Relaxed structures from a DFT study of these cases:
- dicarbonyl(methylcyclopentadienyl)(nitrosyl)molybdenum adsorbed on a full inhibitor layer of acetic acid (bound by AcOH + OH* → C2H3O2* + H2O; 5.4 per nm²) on amorphous Al2O3 with 7.2 OH per nm²
- the reaction [C2H3O2]* + Mo(MeCp)(CO)2(NO) → [C2H3O2]Mo(MeCp)(CO)(NO)* + CO (Mo(MeCp)(CO)2(NO) = dicarbonyl(methylcyclopentadienyl)(nitrosyl)molybdenum) at a full inhibitor layer of acetic acid (bound by AcOH + OH* → C2H3O2* + H2O; 5.4 per nm²) on amorphous Al2O3 with 7.2 OH per nm²
- the reaction O-H* + Mo(MeCp)(CO)2(NO) → O-Mo(CO)2(NO)* + MeCpH (Mo(MeCp)(CO)2(NO) = dicarbonyl(methylcyclopentadienyl)(nitrosyl)molybdenum) at a full inhibitor layer of acetic acid (bound by AcOH + OH* → C2H3O2* + H2O; 5.4 per nm²) on amorphous Al2O3 with 7.2 OH per nm²
- dicarbonyl(methylcyclopentadienyl)(nitrosyl)molybdenum adsorbed on a full inhibitor layer of acetic acid (bound by AcOH + OH* → C2H3O2* + H2O; 5.4 per nm²), less one molecule per cell, on amorphous Al2O3 with 7.2 OH per nm²
- the reaction [C2H3O2]* + Mo(MeCp)(CO)2(NO) → [C2H3O2]Mo(MeCp)(CO)(NO)* + CO (Mo(MeCp)(CO)2(NO) = dicarbonyl(methylcyclopentadienyl)(nitrosyl)molybdenum) at a full inhibitor layer of acetic acid (bound by AcOH + OH* → C2H3O2* + H2O; 5.4 per nm²), less one molecule per cell, on amorphous Al2O3 with 7.2 OH per nm²
- the reaction O-H* + Mo(MeCp)(CO)2(NO) → O-Mo(CO)2(NO)* + MeCpH (Mo(MeCp)(CO)2(NO) = dicarbonyl(methylcyclopentadienyl)(nitrosyl)molybdenum) at a full inhibitor layer of acetic acid (bound by AcOH + OH* → C2H3O2* + H2O; 5.4 per nm²), less one molecule per cell, on amorphous Al2O3 with 7.2 OH per nm²
- the reaction Mo(MeCp)(CO)2(NO) → Mo(MeCp)(CO)(NO)* + CO (Mo(MeCp)(CO)2(NO) = dicarbonyl(methylcyclopentadienyl)(nitrosyl)molybdenum) at a full inhibitor layer of acetic acid (bound by AcOH + OH* → C2H3O2* + H2O; 5.4 per nm²), less one molecule per cell, on amorphous Al2O3 with 7.2 OH per nm²

They can include metastable forms and reference structures, such as a clean host or a free molecule. Learned potentials proposed many of the starting structures, and made any amorphous part.

A slab (Al36C20H33MoNO70), relaxed in r2SCAN+rVV10 with the first 52 atoms held:
161
Lattice="10.3634 0 0 -0.0736 10.699 0 0 0 30" pbc="T T F"
H 0.559 4.656 6
H 9.607 0.713 6.199
H 5.632 10.403 6.731
O 0.467 5.129 6.829
O 9.748 10.666 6.761
H 9.216 6.821 7.071
O 5.081 10.394 7.52
H 5.85 3.325 7.611
H 1.074 0.032 7.696
O 8.667 6.339 7.703
O 9.895 2.857 7.856
O 7.309 9.059 7.923
O 7.394 1.112 8.008
O 5.21 2.731 8.013
O 2.407 3.369 8.13
Al 9.449 4.684 8.081
Al 1.776 5.05 8.104
O 2.843 6.349 8.106
Al 8.641 10.293 8.097
O 1.708 0.529 8.281
Al 1.059 2.227 8.485
Al 5.694 1.061 8.626
O 7.882 4.029 8.639
O 9.609 8.793 8.656
Al 8.473 2.212 8.85
Al 5.698 9.097 8.78
Al 8.071 7.672 8.858
O 3.776 9.044 9.201
Al 3.864 3.176 9.336
O 0.419 4.942 9.326
O 9.387 0.712 9.424
Al 3.141 7.388 9.432
O 4.031 1.361 9.509
O 6.329 7.542 9.528
Al 2.936 10.63 9.5
O 5.972 10.427 9.972
Al 6.879 4.149 10.114
O 0.801 2.328 10.245
O 5.134 4.168 10.174
Al 10.305 8.272 10.16
O 1.593 7.613 10.329
O 9.011 7.104 10.36
O 7.605 2.534 10.503
O 2.728 4.054 10.619
Al 0.226 0.58 10.739
O 4.096 6.629 10.674
Al 0.954 4.024 10.781
O 1.936 10.629 10.955
O 7.274 5.504 11.122
Al 5.875 6.843 11.183
O 9.971 9.604 11.252
Al 4.009 4.947 11.604
Al 5.9 10.142 11.622
Al 8.891 5.906 11.669
O 10.038 4.527 11.905
Al 8.079 1.892 12.081
Al 2.005 7.327 12.117
O 6.414 8.493 12.114
O 9.744 1.282 12.235
O 6.912 0.638 12.516
O 2.437 5.672 12.556
O 5.281 5.944 12.63
O 4.463 10.615 12.566
Al 2.581 10.47 12.686
O 0.342 7.506 12.761
O 4.419 3.644 12.898
Al 10.074 9.15 12.93
O 2.899 8.611 13.034
O 7.718 3.248 13.148
O 2.36 1.477 13.339
O 8.593 5.937 13.412
O 0.893 10.252 13.552
Al 0.454 1.271 13.717
Al 6.066 3.556 13.69
Al 9.48 4.315 13.777
Al 6.946 8.597 13.845
Al 5.655 0.475 13.913
O 8.722 8.591 13.941
Al 3.567 2.526 14.076
O 0.151 2.92 14.233
Al 2.131 5.392 14.282
Al 5.096 6.173 14.346
Al 9.692 6.962 14.432
O 5.343 2.081 14.461
O 0.432 5.531 14.599
O 5.484 7.885 14.575
Al 3.667 8.352 14.666
O 6.794 10.156 14.737
O 3.416 6.509 14.836
O 6.121 4.86 14.924
O 2.729 3.846 14.974
O 4.146 10.267 15.068
O 9.545 0.894 15.244
O 8.702 4.013 15.499
O 0.449 8.033 15.488
H 2.117 3.513 15.676
O 8.404 6.706 15.847
Al 8.118 10.638 15.8
O 3.377 1.43 15.929
Al 9.737 2.614 15.882
Al 7.518 5.163 16.003
O 2.498 8.629 16.041
C 3.89 0.327 16.113
C 1.336 8.207 16.347
H 8.236 7.518 16.363
O 0.947 2.847 16.757
O 7.236 1.051 16.864
O 8.301 9.229 16.909
O 5.57 6.529 17.073
H 1.343 0.375 17.234
H 5.299 10.382 17.431
C 4.221 10.552 17.465
O 8.857 2.393 17.555
C 7.743 1.844 17.739
O 6.909 4.871 17.662
H 3.746 9.602 17.701
C 1.078 7.948 17.794
C 1.36 2.387 17.906
C 5.874 5.649 17.885
H 0.062 7.609 17.955
H 1.776 7.184 18.143
H 4.067 0.604 18.217
C 1.189 0.929 18.16
C 8.341 9.316 18.238
O 9.982 5.183 18.447
H 1.274 8.851 18.373
H 0.166 0.73 18.486
H 8.189 7.181 18.52
H 5.952 2.422 18.692
O 1.883 3.16 18.718
O 8.728 10.309 18.822
H 1.867 0.603 18.946
H 4.326 4.647 18.909
H 6.74 8.097 18.871
C 6.957 2.103 18.969
C 7.829 8.108 18.963
C 5.099 5.392 19.131
C 9.543 4.753 19.394
H 6.86 1.171 19.528
H 4.588 6.294 19.459
H 7.423 2.862 19.588
H 5.723 4.98 19.921
H 8.105 8.159 20.013
H 9.756 1.653 20.47
Mo 2.182 3.015 20.904
N 3.962 2.834 21.003
C 2.302 4.955 20.99
H 1.38 0.002 21.235
O 2.35 6.107 21.161
C 0.101 1.838 21.266
O 5.114 2.658 21.262
C 1.174 0.983 21.636
H 9.8 3.806 22.047
C 0.123 2.976 22.095
C 1.884 1.612 22.709
H 3.636 0.379 22.827
C 1.235 2.851 22.989
C 3.033 1.026 23.463
H 1.493 3.536 23.781
H 3.683 1.806 23.86
H 2.669 0.428 24.302

A slab (Al36C19H33MoNO69), relaxed in r2SCAN+rVV10 with the first 52 atoms held:
159
Lattice="10.3634 0 0 -0.0736 10.699 0 0 0 30" pbc="T T F"
H 0.559 4.656 6
H 9.607 0.713 6.199
H 5.632 10.403 6.731
O 0.467 5.129 6.829
O 9.748 10.666 6.761
H 9.216 6.821 7.071
O 5.081 10.394 7.52
H 5.85 3.325 7.611
H 1.074 0.032 7.696
O 8.667 6.339 7.703
O 9.895 2.857 7.856
O 7.309 9.059 7.923
O 7.394 1.112 8.008
O 5.21 2.731 8.013
O 2.407 3.369 8.13
Al 9.449 4.684 8.081
Al 1.776 5.05 8.104
O 2.843 6.349 8.106
Al 8.641 10.293 8.097
O 1.708 0.529 8.281
Al 1.059 2.227 8.485
Al 5.694 1.061 8.626
O 7.882 4.029 8.639
O 9.609 8.793 8.656
Al 8.473 2.212 8.85
Al 5.698 9.097 8.78
Al 8.071 7.672 8.858
O 3.776 9.044 9.201
Al 3.864 3.176 9.336
O 0.419 4.942 9.326
O 9.387 0.712 9.424
Al 3.141 7.388 9.432
O 4.031 1.361 9.509
O 6.329 7.542 9.528
Al 2.936 10.63 9.5
O 5.972 10.427 9.972
Al 6.879 4.149 10.114
O 0.801 2.328 10.245
O 5.134 4.168 10.174
Al 10.305 8.272 10.16
O 1.593 7.613 10.329
O 9.011 7.104 10.36
O 7.605 2.534 10.503
O 2.728 4.054 10.619
Al 0.226 0.58 10.739
O 4.096 6.629 10.674
Al 0.954 4.024 10.781
O 1.936 10.629 10.955
O 7.274 5.504 11.122
Al 5.875 6.843 11.183
O 9.971 9.604 11.252
Al 4.009 4.947 11.604
Al 5.893 10.144 11.621
Al 8.891 5.906 11.669
O 10.038 4.527 11.907
Al 8.072 1.892 12.082
Al 2.001 7.328 12.117
O 6.404 8.494 12.117
O 9.738 1.285 12.234
O 6.905 0.637 12.52
O 2.44 5.672 12.551
O 5.286 5.938 12.625
O 4.456 10.618 12.562
Al 2.574 10.47 12.691
O 0.338 7.504 12.756
O 4.419 3.647 12.906
Al 10.07 9.149 12.931
O 2.892 8.607 13.044
O 7.707 3.246 13.15
O 2.355 1.477 13.347
O 8.59 5.937 13.411
O 0.884 10.259 13.545
Al 0.441 1.272 13.722
Al 6.063 3.554 13.707
Al 9.472 4.316 13.78
Al 6.941 8.604 13.846
Al 5.645 0.474 13.914
O 8.714 8.586 13.936
Al 3.563 2.524 14.073
O 0.141 2.921 14.24
Al 2.134 5.38 14.273
Al 5.099 6.168 14.334
Al 9.694 6.958 14.43
O 5.329 2.076 14.474
O 0.438 5.529 14.595
O 5.486 7.877 14.581
Al 3.669 8.35 14.673
O 6.783 10.159 14.748
O 3.423 6.494 14.837
O 6.111 4.86 14.944
O 2.721 3.834 14.975
O 4.12 10.254 15.044
O 9.521 0.908 15.249
O 0.476 8.059 15.439
O 8.682 4.023 15.494
H 2.08 3.504 15.651
Al 8.108 10.64 15.816
Al 9.711 2.626 15.886
O 8.464 6.693 15.869
O 3.365 1.39 15.971
Al 7.51 5.188 16.027
C 3.871 0.28 16.116
O 2.514 8.576 16.075
C 1.392 8.004 16.288
H 8.261 7.518 16.352
O 0.913 2.92 16.752
O 7.232 1.019 16.925
O 8.325 9.2 16.876
O 5.864 6.578 17.075
H 4.947 9.68 17.364
C 4.172 10.44 17.458
O 8.839 2.411 17.565
H 0.317 6.675 17.573
C 1.215 7.287 17.584
H 1.489 0.646 17.658
O 7.02 4.834 17.734
C 7.743 1.836 17.773
H 2.091 6.666 17.78
H 3.302 9.982 17.927
C 1.324 2.738 17.973
C 6.093 5.73 17.954
H 4.582 0.564 18.086
C 8.588 9.322 18.173
H 1.163 8.014 18.4
C 1.364 1.341 18.486
O 1.683 3.72 18.639
H 8.583 7.199 18.552
O 9.05 10.34 18.65
H 5.952 2.362 18.771
H 0.409 1.101 18.955
C 6.976 2.087 19.022
H 7.137 8.061 19.05
C 8.227 8.126 19.003
H 4.477 5.005 19.087
H 2.151 1.234 19.232
C 5.341 5.664 19.231
H 4.95 6.642 19.501
H 6.939 1.162 19.601
H 7.419 2.881 19.612
H 5.938 5.234 20.033
H 8.627 8.236 20.006
H 8.868 5.128 20.05
H 9.583 2.52 20.209
C 2.323 5.79 20.685
Mo 1.948 3.892 20.808
O 2.491 6.944 20.764
N 3.676 3.447 20.997
C 10.137 2.879 21.065
C 9.15 5.281 21.095
H 9.611 6.265 21.185
O 4.791 3.102 21.251
C 10.074 4.204 21.563
H 0.934 1.08 21.693
H 8.23 5.291 21.689
C 0.694 2.124 21.828
C 0.642 4.282 22.655
C 1.246 3.001 22.808
H 0.802 5.143 23.285
H 1.984 2.737 23.549

A slab (Al36C18H31MoNO69), relaxed in r2SCAN+rVV10 with the first 52 atoms held:
156
Lattice="10.3634 0 0 -0.0736 10.699 0 0 0 30" pbc="T T F"
H 0.559 4.656 6
H 9.607 0.713 6.199
H 5.632 10.403 6.731
O 0.467 5.129 6.829
O 9.748 10.666 6.761
H 9.216 6.821 7.071
O 5.081 10.394 7.52
H 5.85 3.325 7.611
H 1.074 0.032 7.696
O 8.667 6.339 7.703
O 9.895 2.857 7.856
O 7.309 9.059 7.923
O 7.394 1.112 8.008
O 5.21 2.731 8.013
O 2.407 3.369 8.13
Al 9.449 4.684 8.081
Al 1.776 5.05 8.104
O 2.843 6.349 8.106
Al 8.641 10.293 8.097
O 1.708 0.529 8.281
Al 1.059 2.227 8.485
Al 5.694 1.061 8.626
O 7.882 4.029 8.639
O 9.609 8.793 8.656
Al 8.473 2.212 8.85
Al 5.698 9.097 8.78
Al 8.071 7.672 8.858
O 3.776 9.044 9.201
Al 3.864 3.176 9.336
O 0.419 4.942 9.326
O 9.387 0.712 9.424
Al 3.141 7.388 9.432
O 4.031 1.361 9.509
O 6.329 7.542 9.528
Al 2.936 10.63 9.5
O 5.972 10.427 9.972
Al 6.879 4.149 10.114
O 0.801 2.328 10.245
O 5.134 4.168 10.174
Al 10.305 8.272 10.16
O 1.593 7.613 10.329
O 9.011 7.104 10.36
O 7.605 2.534 10.503
O 2.728 4.054 10.619
Al 0.226 0.58 10.739
O 4.096 6.629 10.674
Al 0.954 4.024 10.781
O 1.936 10.629 10.955
O 7.274 5.504 11.122
Al 5.875 6.843 11.183
O 9.971 9.604 11.252
Al 4.009 4.947 11.604
Al 5.894 10.171 11.638
Al 8.895 5.905 11.675
O 10.042 4.509 11.929
Al 8.075 1.854 12.106
Al 1.971 7.302 12.101
O 6.373 8.486 12.126
O 9.762 1.271 12.292
O 2.43 5.659 12.548
O 4.413 10.591 12.516
O 6.846 0.671 12.57
O 5.272 5.945 12.619
O 0.292 7.473 12.732
Al 2.564 10.402 12.672
O 4.527 3.635 12.807
Al 10.043 9.138 12.918
O 2.875 8.53 13.029
O 2.35 1.438 13.234
O 7.72 3.204 13.213
O 8.565 5.908 13.416
O 0.894 10.182 13.555
Al 3.518 2.579 13.778
Al 6.069 3.455 13.771
Al 9.464 4.291 13.793
Al 6.901 8.537 13.85
Al 0.482 1.177 13.878
O 8.687 8.591 13.925
Al 5.436 0.368 14.019
Al 2.1 5.393 14.267
Al 5.075 6.113 14.31
O 0.181 2.891 14.359
Al 9.655 6.961 14.418
O 5.124 2.032 14.51
O 0.401 5.519 14.595
O 5.478 7.786 14.648
H 1.528 3.32 14.695
O 2.503 3.712 14.719
Al 3.631 8.319 14.682
O 6.672 10.075 14.726
O 3.416 6.416 14.876
O 6.077 4.816 14.989
O 4.013 10.128 14.964
O 9.306 0.908 15.173
H 3.296 10.587 15.437
O 8.69 4.022 15.506
O 0.439 8.005 15.462
O 1.67 0.923 15.702
O 8.288 6.754 15.778
Al 7.994 10.554 15.766
Al 9.552 2.535 15.942
Al 7.521 5.167 16.027
O 2.492 8.49 16.122
H 8.259 7.488 16.421
C 1.304 8.118 16.363
C 1.522 1.473 16.818
O 7.036 0.834 16.909
O 8.324 9.211 16.917
O 0.629 2.362 17.047
O 8.45 2.444 17.489
H 3.004 0.212 17.719
C 7.442 1.738 17.71
O 6.807 5.14 17.668
C 0.964 7.833 17.787
H 0.069 7.219 17.867
C 2.424 1.103 17.953
H 3.099 1.937 18.158
H 1.474 4.79 18.203
C 8.664 9.578 18.152
H 1.807 7.34 18.268
H 0.81 8.783 18.307
O 8.856 5.537 18.441
O 9.347 10.565 18.363
H 4.166 4.905 18.478
C 7.658 5.388 18.645
H 5.976 2.822 18.747
H 1.827 0.942 18.851
C 6.64 1.976 18.943
C 2.056 4.38 19.015
H 7.069 8.5 19.071
H 6.037 1.106 19.19
C 3.47 4.426 19.155
H 8.653 7.739 19.207
C 8.131 8.697 19.236
H 10.266 2.295 19.727
H 7.303 2.242 19.765
H 9.788 3.98 19.859
C 7.059 5.469 20.019
H 6.049 5.878 19.993
C 1.514 3.63 20.106
O 3.923 8.26 20.062
H 8.293 9.154 20.208
C 0.089 3.224 20.275
C 3.814 3.716 20.337
H 6.998 4.457 20.427
C 3.394 7.299 20.418
H 4.807 3.574 20.734
H 7.7 6.052 20.675
C 2.607 3.233 20.92
Mo 2.552 5.606 20.989
C 0.814 6.52 21.194
H 10.212 3.063 21.327
O 10.144 7.015 21.314
H 2.531 2.651 21.827
N 3 5.904 22.723
O 3.308 6.014 23.846

A slab (Al36C18H31MoNO69), relaxed in r2SCAN+rVV10 with the first 52 atoms held:
156
Lattice="10.3634 0 0 -0.0736 10.699 0 0 0 30" pbc="T T F"
H 0.559 4.656 6
H 9.607 0.713 6.199
H 5.632 10.403 6.731
O 0.467 5.129 6.829
O 9.748 10.666 6.761
H 9.216 6.821 7.071
O 5.081 10.394 7.52
H 5.85 3.325 7.611
H 1.074 0.032 7.696
O 8.667 6.339 7.703
O 9.895 2.857 7.856
O 7.309 9.059 7.923
O 7.394 1.112 8.008
O 5.21 2.731 8.013
O 2.407 3.369 8.13
Al 9.449 4.684 8.081
Al 1.776 5.05 8.104
O 2.843 6.349 8.106
Al 8.641 10.293 8.097
O 1.708 0.529 8.281
Al 1.059 2.227 8.485
Al 5.694 1.061 8.626
O 7.882 4.029 8.639
O 9.609 8.793 8.656
Al 8.473 2.212 8.85
Al 5.698 9.097 8.78
Al 8.071 7.672 8.858
O 3.776 9.044 9.201
Al 3.864 3.176 9.336
O 0.419 4.942 9.326
O 9.387 0.712 9.424
Al 3.141 7.388 9.432
O 4.031 1.361 9.509
O 6.329 7.542 9.528
Al 2.936 10.63 9.5
O 5.972 10.427 9.972
Al 6.879 4.149 10.114
O 0.801 2.328 10.245
O 5.134 4.168 10.174
Al 10.305 8.272 10.16
O 1.593 7.613 10.329
O 9.011 7.104 10.36
O 7.605 2.534 10.503
O 2.728 4.054 10.619
Al 0.226 0.58 10.739
O 4.096 6.629 10.674
Al 0.954 4.024 10.781
O 1.936 10.629 10.955
O 7.274 5.504 11.122
Al 5.875 6.843 11.183
O 9.971 9.604 11.252
Al 4.009 4.947 11.604
Al 5.891 10.166 11.632
Al 8.893 5.909 11.697
O 10.041 4.507 11.933
Al 8.064 1.856 12.095
Al 1.973 7.296 12.098
O 6.371 8.494 12.136
O 9.751 1.27 12.279
O 4.402 10.595 12.49
O 6.838 0.675 12.553
O 2.437 5.66 12.552
O 5.271 5.952 12.623
O 0.299 7.461 12.742
Al 2.562 10.388 12.668
O 4.54 3.623 12.776
Al 10.036 9.113 12.921
O 2.878 8.526 13.023
O 2.333 1.432 13.211
O 7.726 3.192 13.214
O 8.57 5.889 13.451
O 0.887 10.17 13.564
Al 3.512 2.578 13.741
Al 0.471 1.175 13.808
Al 6.068 3.445 13.76
Al 9.474 4.275 13.808
Al 6.907 8.569 13.862
O 8.68 8.554 13.924
Al 5.404 0.376 13.991
O 0.239 2.883 14.328
Al 2.116 5.408 14.278
Al 5.111 6.117 14.32
O 5.102 2.031 14.486
Al 9.659 6.943 14.474
H 1.534 3.329 14.624
O 0.413 5.502 14.605
O 2.524 3.721 14.681
O 5.506 7.795 14.668
Al 3.63 8.307 14.678
O 6.663 10.129 14.712
O 3.446 6.422 14.876
O 4.014 10.124 14.94
O 6.108 4.801 14.969
O 9.413 0.902 15.181
H 3.314 10.601 15.434
O 8.713 3.905 15.537
O 0.385 8.006 15.554
Al 8.003 0.058 15.729
O 1.918 0.969 15.782
O 8.393 6.634 15.877
Al 9.721 2.518 15.97
Al 7.543 5.066 16.048
O 2.474 8.533 16.085
C 1.24 8.44 16.364
O 7.024 1.265 16.705
C 1.895 1.784 16.729
H 8.548 7.072 16.74
O 0.883 2.537 16.962
O 8.239 9.553 16.959
H 2.084 4.94 17.248
H 3.831 1.184 17.426
H 3.52 2.933 17.432
H 5.486 8.304 17.532
H 5.742 10.056 17.496
C 3.083 1.949 17.626
O 8.804 2.214 17.616
O 6.765 5.04 17.638
H 0.403 9.921 17.583
C 7.61 1.84 17.691
C 0.817 8.918 17.713
C 7.519 8.809 17.759
H 0.602 5.638 17.899
C 6.06 9.128 17.964
C 1.664 5.489 18.097
H 0.018 8.303 18.121
H 2.171 6.454 18.151
O 8.014 7.831 18.302
H 1.668 8.969 18.388
O 8.769 5.032 18.603
H 2.775 1.937 18.671
H 5.964 2.645 18.736
C 7.566 5.198 18.689
C 6.84 2.029 18.95
H 5.845 9.14 19.033
H 6.48 1.059 19.295
C 1.878 4.703 19.347
H 0.128 3.333 19.397
H 7.455 2.499 19.712
C 1.054 3.655 19.845
H 6.102 6.313 19.756
C 6.863 5.562 19.961
H 3.825 5.504 20.098
C 3.01 4.806 20.211
H 6.366 4.681 20.374
H 7.579 5.938 20.684
O 0.058 8.062 20.812
C 1.689 3.1 20.999
N 0.446 6.997 21.114
C 2.888 3.815 21.226
Mo 1.069 5.336 21.492
H 1.311 2.289 21.603
H 3.579 3.654 22.04
C 9.707 4.785 22.266
O 8.691 4.411 22.662
C 1.713 5.91 23.275
O 2.125 6.234 24.299

A slab (Al36C18H31MoNO69), relaxed in r2SCAN+rVV10 with the first 52 atoms held:
156
Lattice="10.3634 0 0 -0.0736 10.699 0 0 0 30" pbc="T T F"
H 0.559 4.656 6
H 9.607 0.713 6.199
H 5.632 10.403 6.731
O 0.467 5.129 6.829
O 9.748 10.666 6.761
H 9.216 6.821 7.071
O 5.081 10.394 7.52
H 5.85 3.325 7.611
H 1.074 0.032 7.696
O 8.667 6.339 7.703
O 9.895 2.857 7.856
O 7.309 9.059 7.923
O 7.394 1.112 8.008
O 5.21 2.731 8.013
O 2.407 3.369 8.13
Al 9.449 4.684 8.081
Al 1.776 5.05 8.104
O 2.843 6.349 8.106
Al 8.641 10.293 8.097
O 1.708 0.529 8.281
Al 1.059 2.227 8.485
Al 5.694 1.061 8.626
O 7.882 4.029 8.639
O 9.609 8.793 8.656
Al 8.473 2.212 8.85
Al 5.698 9.097 8.78
Al 8.071 7.672 8.858
O 3.776 9.044 9.201
Al 3.864 3.176 9.336
O 0.419 4.942 9.326
O 9.387 0.712 9.424
Al 3.141 7.388 9.432
O 4.031 1.361 9.509
O 6.329 7.542 9.528
Al 2.936 10.63 9.5
O 5.972 10.427 9.972
Al 6.879 4.149 10.114
O 0.801 2.328 10.245
O 5.134 4.168 10.174
Al 10.305 8.272 10.16
O 1.593 7.613 10.329
O 9.011 7.104 10.36
O 7.605 2.534 10.503
O 2.728 4.054 10.619
Al 0.226 0.58 10.739
O 4.096 6.629 10.674
Al 0.954 4.024 10.781
O 1.936 10.629 10.955
O 7.274 5.504 11.122
Al 5.875 6.843 11.183
O 9.971 9.604 11.252
Al 4.009 4.947 11.604
Al 5.893 10.17 11.636
Al 8.895 5.899 11.675
O 10.042 4.502 11.931
Al 8.071 1.86 12.108
Al 1.969 7.3 12.098
O 6.365 8.487 12.129
O 9.757 1.264 12.299
O 4.405 10.598 12.497
O 6.833 0.687 12.557
O 2.428 5.659 12.55
O 5.277 5.946 12.623
O 0.296 7.478 12.742
Al 2.564 10.401 12.669
O 4.528 3.642 12.811
Al 10.038 9.141 12.917
O 2.876 8.529 13.016
O 2.339 1.444 13.216
O 7.718 3.202 13.229
O 8.568 5.898 13.416
O 0.897 10.174 13.567
Al 3.508 2.583 13.767
Al 6.064 3.456 13.788
Al 9.461 4.285 13.805
Al 0.487 1.173 13.876
Al 6.896 8.542 13.855
O 8.678 8.593 13.907
Al 5.418 0.379 13.999
Al 2.093 5.402 14.272
Al 5.085 6.117 14.314
O 0.174 2.879 14.366
Al 9.654 6.965 14.413
O 5.107 2.035 14.507
O 0.393 5.516 14.598
H 1.527 3.325 14.692
O 2.498 3.717 14.711
O 5.472 7.793 14.656
Al 3.62 8.317 14.67
O 6.654 10.095 14.696
O 3.42 6.421 14.868
O 3.997 10.132 14.935
O 6.079 4.818 15.018
O 9.332 0.879 15.219
H 3.297 10.593 15.431
O 8.695 3.999 15.537
O 0.375 8.005 15.515
O 1.724 0.954 15.688
O 8.258 6.762 15.741
Al 7.939 10.592 15.766
Al 9.578 2.52 15.966
Al 7.539 5.164 16.043
O 2.456 8.529 16.083
C 1.219 8.419 16.347
H 8.26 7.472 16.409
O 6.999 0.965 16.83
C 1.644 1.582 16.771
O 8.121 9.232 16.908
O 0.693 2.396 17.035
H 3.347 6.077 17.144
O 8.55 2.371 17.562
H 0.144 9.735 17.591
H 3.232 0.459 17.669
C 7.476 1.745 17.724
H 3.432 2.225 17.674
O 7.008 5.098 17.744
C 0.763 8.842 17.699
C 2.714 1.408 17.799
H 0.806 5.581 17.934
C 3.048 5.463 17.981
H 0.123 8.074 18.136
H 6.643 7.664 18.216
C 7.924 9.411 18.219
H 1.604 9.061 18.347
C 1.712 5.22 18.397
O 8.974 5.916 18.425
C 7.863 5.486 18.686
H 2.301 1.481 18.803
H 4.998 4.734 18.762
C 6.865 8.54 18.821
H 6.108 2.86 18.86
C 3.924 4.757 18.85
H 5.951 9.14 18.868
O 8.514 10.261 18.853
C 6.684 1.938 18.97
H 6.001 1.107 19.125
C 1.75 4.34 19.525
H 0.178 2.92 19.599
O 3.677 9.245 19.606
H 7.358 2.043 19.817
C 3.112 4.073 19.805
N 3.353 8.131 19.822
H 7.131 8.267 19.84
C 7.352 5.37 20.093
Mo 2.836 6.419 20.106
C 0.565 3.743 20.207
H 6.345 5.783 20.174
H 10.126 4.473 20.308
H 7.292 4.317 20.374
H 3.47 3.444 20.608
H 8.025 5.882 20.775
C 1.187 6.989 21.043
H 0.824 3.358 21.194
O 0.185 7.284 21.524
C 3.848 6.327 21.803
O 4.478 6.23 22.761
